Relaxed surfaces of Cu26Ge3Ni (Pm)

Miller indices refer to the conventional cell with roughly a = 7.7 Å, b = 3.6 Å, c = 12.7 Å, beta = 90.2°. A slab's termination, or an adsorbate's site, needn't be the most stable one. Unless it was free, the lattice is the bulk crystal's, which may come from another functional.

A (001) slab (Cu26Ge3Ni), relaxed in RPBE with the first 12 atoms held:
30
Lattice="3.7294 0 0 0 7.8449 0 0 0 25.8929" pbc="T T F"
Cu 0 1.3 10.994
Cu 0 3.885 11.011
Cu 0 6.477 11.019
Cu 1.865 2.594 12.3
Cu 1.865 5.175 12.334
Ge 1.865 7.806 12.345
Cu 0 1.301 13.645
Cu 0 3.884 13.6
Cu 0 6.472 13.662
Cu 1.865 2.584 14.91
Cu 1.865 5.181 14.937
Cu 1.865 7.803 14.962
Ge 1.865 5.218 7.141
Cu 1.865 2.597 7.22
Cu 1.865 7.809 7.236
Cu 0 1.28 8.386
Cu 0 3.901 8.38
Cu 0 6.506 8.411
Cu 1.865 2.591 9.723
Cu 1.865 7.812 9.748
Cu 1.865 5.179 9.755
Cu 0 1.255 16.193
Cu 0 3.879 16.171
Cu 0 6.514 16.211
Cu 1.865 2.563 17.532
Cu 1.865 5.207 17.548
Ni 1.865 7.805 17.525
Cu 0 1.255 18.679
Cu 0 6.521 18.693
Ge 0 3.885 18.779

A (001) slab with H added as an adsorbate (Cu52Ge6HNi2), relaxed in RPBE with the first 42 atoms held:
61
Lattice="7.4588 0 0 0 7.8449 0 0 0 25.8929" pbc="T T F"
Ge 1.865 5.218 5.891
Ge 5.594 5.218 5.891
Cu 1.865 2.597 5.97
Cu 5.594 2.597 5.97
Cu 1.865 7.809 5.986
Cu 5.594 7.809 5.986
Cu 0 1.28 7.136
Cu 3.729 1.28 7.136
Cu 0 3.901 7.13
Cu 3.729 3.901 7.13
Cu 0 6.506 7.161
Cu 3.729 6.506 7.161
Cu 1.865 2.591 8.473
Cu 5.594 2.591 8.473
Cu 1.865 5.179 8.505
Cu 5.594 5.179 8.505
Cu 1.865 7.812 8.498
Cu 5.594 7.812 8.498
Cu 0 1.3 9.744
Cu 3.729 1.3 9.744
Cu 0 3.885 9.761
Cu 3.729 3.885 9.761
Cu 0 6.477 9.769
Cu 3.729 6.477 9.769
Cu 1.865 2.594 11.05
Cu 5.594 2.594 11.05
Cu 1.865 5.175 11.084
Cu 5.594 5.175 11.084
Ge 1.865 7.806 11.095
Ge 5.594 7.806 11.095
Cu 0 3.884 12.35
Cu 3.729 3.884 12.35
Cu 0 1.301 12.395
Cu 3.729 1.301 12.395
Cu 0 6.472 12.412
Cu 3.729 6.472 12.412
Cu 1.865 2.584 13.66
Cu 5.594 2.584 13.66
Cu 1.865 5.181 13.687
Cu 5.594 5.181 13.687
Cu 1.865 7.803 13.712
Cu 5.594 7.803 13.712
Cu 0.002 1.255 14.94
Cu 3.714 1.252 14.948
Cu 0.004 3.88 14.913
Cu 3.743 3.881 14.915
Cu 0.003 6.517 14.957
Cu 3.714 6.519 14.966
Ni 5.578 7.808 16.236
Cu 1.877 2.581 16.27
Cu 5.608 2.557 16.273
Cu 1.876 5.2 16.281
Cu 5.608 5.222 16.287
Ni 1.872 7.809 16.369
Cu 3.769 1.271 17.436
Cu 7.446 1.28 17.445
Ge 3.754 3.891 17.5
Ge 7.45 3.888 17.507
Cu 3.769 6.512 17.453
Cu 7.446 6.501 17.459
H 1.129 7.812 17.841

A (001) slab with H added as an adsorbate (Cu52Ge6HNi2), relaxed in RPBE with the first 42 atoms held:
61
Lattice="7.4588 0 0 0 7.8449 0 0 0 25.8929" pbc="T T F"
Ge 1.865 5.218 5.891
Ge 5.594 5.218 5.891
Cu 1.865 2.597 5.97
Cu 5.594 2.597 5.97
Cu 1.865 7.809 5.986
Cu 5.594 7.809 5.986
Cu 0 1.28 7.136
Cu 3.729 1.28 7.136
Cu 0 3.901 7.13
Cu 3.729 3.901 7.13
Cu 0 6.506 7.161
Cu 3.729 6.506 7.161
Cu 1.865 2.591 8.473
Cu 5.594 2.591 8.473
Cu 1.865 5.179 8.505
Cu 5.594 5.179 8.505
Cu 1.865 7.812 8.498
Cu 5.594 7.812 8.498
Cu 0 1.3 9.744
Cu 3.729 1.3 9.744
Cu 0 3.885 9.761
Cu 3.729 3.885 9.761
Cu 0 6.477 9.769
Cu 3.729 6.477 9.769
Cu 1.865 2.594 11.05
Cu 5.594 2.594 11.05
Cu 1.865 5.175 11.084
Cu 5.594 5.175 11.084
Ge 1.865 7.806 11.095
Ge 5.594 7.806 11.095
Cu 0 3.884 12.35
Cu 3.729 3.884 12.35
Cu 0 1.301 12.395
Cu 3.729 1.301 12.395
Cu 0 6.472 12.412
Cu 3.729 6.472 12.412
Cu 1.865 2.584 13.66
Cu 5.594 2.584 13.66
Cu 1.865 5.181 13.687
Cu 5.594 5.181 13.687
Cu 1.865 7.803 13.712
Cu 5.594 7.803 13.712
Cu 0.014 1.25 14.945
Cu 3.715 1.25 14.945
Cu 0.001 3.888 14.921
Cu 3.728 3.888 14.921
Cu 3.733 6.512 14.948
Cu 7.455 6.512 14.948
Cu 5.594 2.542 16.246
Cu 1.865 2.56 16.286
Cu 1.865 5.183 16.301
Cu 5.594 5.212 16.305
Ni 1.865 7.799 16.339
Ni 5.594 7.796 16.251
Cu 3.758 1.273 17.432
Cu 7.431 1.273 17.432
Cu 3.754 6.52 17.441
Cu 7.434 6.52 17.441
Ge 3.769 3.849 17.51
Ge 7.419 3.849 17.51
H 1.865 6.737 17.572

A (001) slab with OH added as an adsorbate (Cu52Ge6HNi2O), relaxed in RPBE with the first 42 atoms held:
62
Lattice="7.4588 0 0 0 7.8449 0 0 0 25.8929" pbc="T T F"
Ge 0 3.885 5.863
Ge 3.729 3.885 5.863
Cu 0 1.255 5.964
Cu 3.729 1.255 5.964
Cu 0 6.521 5.95
Cu 3.729 6.521 5.95
Cu 1.865 2.563 7.111
Cu 5.594 2.563 7.111
Cu 1.865 5.207 7.095
Cu 5.594 5.207 7.095
Ni 1.865 7.805 7.118
Ni 5.594 7.805 7.118
Cu 0 1.255 8.449
Cu 3.729 1.255 8.449
Cu 0 6.514 8.432
Cu 3.729 6.514 8.432
Cu 0 3.879 8.472
Cu 3.729 3.879 8.472
Cu 1.865 2.584 9.733
Cu 5.594 2.584 9.733
Cu 1.865 5.181 9.706
Cu 5.594 5.181 9.706
Cu 1.865 7.803 9.681
Cu 5.594 7.803 9.681
Cu 0 1.301 10.998
Cu 3.729 1.301 10.998
Cu 0 3.884 11.043
Cu 3.729 3.884 11.043
Cu 0 6.472 10.981
Cu 3.729 6.472 10.981
Cu 1.865 2.594 12.343
Cu 5.594 2.594 12.343
Cu 1.865 5.175 12.309
Cu 5.594 5.175 12.309
Ge 1.865 7.806 12.298
Ge 5.594 7.806 12.298
Cu 0 1.3 13.649
Cu 3.729 1.3 13.649
Cu 0 3.885 13.632
Cu 3.729 3.885 13.632
Cu 0 6.477 13.623
Cu 3.729 6.477 13.623
Cu 5.598 2.588 14.922
Cu 1.86 5.164 14.863
Cu 5.592 5.168 14.884
Cu 5.598 7.789 14.891
Cu 1.862 2.577 14.986
Cu 1.862 7.802 14.954
Cu 3.743 1.254 16.217
Cu 7.446 1.254 16.235
Cu 0.015 6.481 16.225
Cu 3.708 6.481 16.217
Cu 0.013 3.868 16.262
Cu 3.71 3.866 16.253
Cu 5.584 2.565 17.407
Cu 5.584 7.773 17.387
Ge 1.872 5.176 17.47
Ge 5.587 5.179 17.466
Cu 1.88 2.624 17.591
Cu 1.879 7.729 17.554
O 1.83 1.232 19
H 0.956 1.227 19.424

A (001) slab with OH added as an adsorbate (Cu52Ge6HNi2O), relaxed in RPBE with the first 42 atoms held:
62
Lattice="7.4588 0 0 0 7.8449 0 0 0 25.8929" pbc="T T F"
Ge 1.865 5.218 5.891
Ge 5.594 5.218 5.891
Cu 1.865 2.597 5.97
Cu 5.594 2.597 5.97
Cu 1.865 7.809 5.986
Cu 5.594 7.809 5.986
Cu 0 1.28 7.136
Cu 3.729 1.28 7.136
Cu 0 3.901 7.13
Cu 3.729 3.901 7.13
Cu 0 6.506 7.161
Cu 3.729 6.506 7.161
Cu 1.865 2.591 8.473
Cu 5.594 2.591 8.473
Cu 1.865 5.179 8.505
Cu 5.594 5.179 8.505
Cu 1.865 7.812 8.498
Cu 5.594 7.812 8.498
Cu 0 1.3 9.744
Cu 3.729 1.3 9.744
Cu 0 3.885 9.761
Cu 3.729 3.885 9.761
Cu 0 6.477 9.769
Cu 3.729 6.477 9.769
Cu 1.865 2.594 11.05
Cu 5.594 2.594 11.05
Cu 1.865 5.175 11.084
Cu 5.594 5.175 11.084
Ge 1.865 7.806 11.095
Ge 5.594 7.806 11.095
Cu 0 3.884 12.35
Cu 3.729 3.884 12.35
Cu 0 1.301 12.395
Cu 3.729 1.301 12.395
Cu 0 6.472 12.412
Cu 3.729 6.472 12.412
Cu 1.865 2.584 13.66
Cu 5.594 2.584 13.66
Cu 1.865 5.181 13.687
Cu 5.594 5.181 13.687
Cu 1.865 7.803 13.712
Cu 5.594 7.803 13.712
Cu 3.733 1.263 14.936
Cu 3.727 3.883 14.913
Cu 7.455 3.881 14.899
Cu 7.458 1.251 15.002
Cu 3.733 6.508 14.953
Cu 7.457 6.522 15.021
Ni 1.898 7.81 16.219
Ni 5.561 7.81 16.237
Cu 1.847 2.566 16.265
Cu 5.604 2.568 16.272
Cu 1.846 5.217 16.279
Cu 5.604 5.215 16.285
Cu 3.719 1.27 17.415
Cu 3.719 6.517 17.431
Ge 0.005 3.892 17.501
Ge 3.722 3.892 17.494
Cu 0.01 1.305 17.563
Cu 0.01 6.474 17.586
O 7.401 7.826 19.031
H 6.517 7.831 19.437

A (001) slab with OH added as an adsorbate (Cu52Ge6HNi2O), relaxed in RPBE with the first 42 atoms held:
62
Lattice="7.4588 0 0 0 7.8449 0 0 0 25.8929" pbc="T T F"
Ge 1.865 5.218 5.891
Ge 5.594 5.218 5.891
Cu 1.865 2.597 5.97
Cu 5.594 2.597 5.97
Cu 1.865 7.809 5.986
Cu 5.594 7.809 5.986
Cu 0 1.28 7.136
Cu 3.729 1.28 7.136
Cu 0 3.901 7.13
Cu 3.729 3.901 7.13
Cu 0 6.506 7.161
Cu 3.729 6.506 7.161
Cu 1.865 2.591 8.473
Cu 5.594 2.591 8.473
Cu 1.865 5.179 8.505
Cu 5.594 5.179 8.505
Cu 1.865 7.812 8.498
Cu 5.594 7.812 8.498
Cu 0 1.3 9.744
Cu 3.729 1.3 9.744
Cu 0 3.885 9.761
Cu 3.729 3.885 9.761
Cu 0 6.477 9.769
Cu 3.729 6.477 9.769
Cu 1.865 2.594 11.05
Cu 5.594 2.594 11.05
Cu 1.865 5.175 11.084
Cu 5.594 5.175 11.084
Ge 1.865 7.806 11.095
Ge 5.594 7.806 11.095
Cu 0 3.884 12.35
Cu 3.729 3.884 12.35
Cu 0 1.301 12.395
Cu 3.729 1.301 12.395
Cu 0 6.472 12.412
Cu 3.729 6.472 12.412
Cu 1.865 2.584 13.66
Cu 5.594 2.584 13.66
Cu 1.865 5.181 13.687
Cu 5.594 5.181 13.687
Cu 1.865 7.803 13.712
Cu 5.594 7.803 13.712
Cu 3.73 1.261 14.946
Cu 7.458 1.25 14.937
Cu 0.002 3.876 14.891
Cu 3.729 3.88 14.927
Cu -0.001 6.511 14.942
Cu 3.728 6.505 14.97
Cu 1.842 2.569 16.295
Cu 5.617 2.573 16.3
Cu 1.857 5.198 16.318
Cu 5.6 5.198 16.315
Ni 1.874 7.8 16.262
Ni 5.582 7.799 16.26
Cu 7.457 1.215 17.4
Cu 3.729 1.257 17.425
Cu 7.457 6.54 17.408
Ge 3.732 3.869 17.52
Cu 3.728 6.516 17.452
Ge 7.45 3.915 17.58
O 7.394 3.672 19.425
H 0.825 3.81 19.794
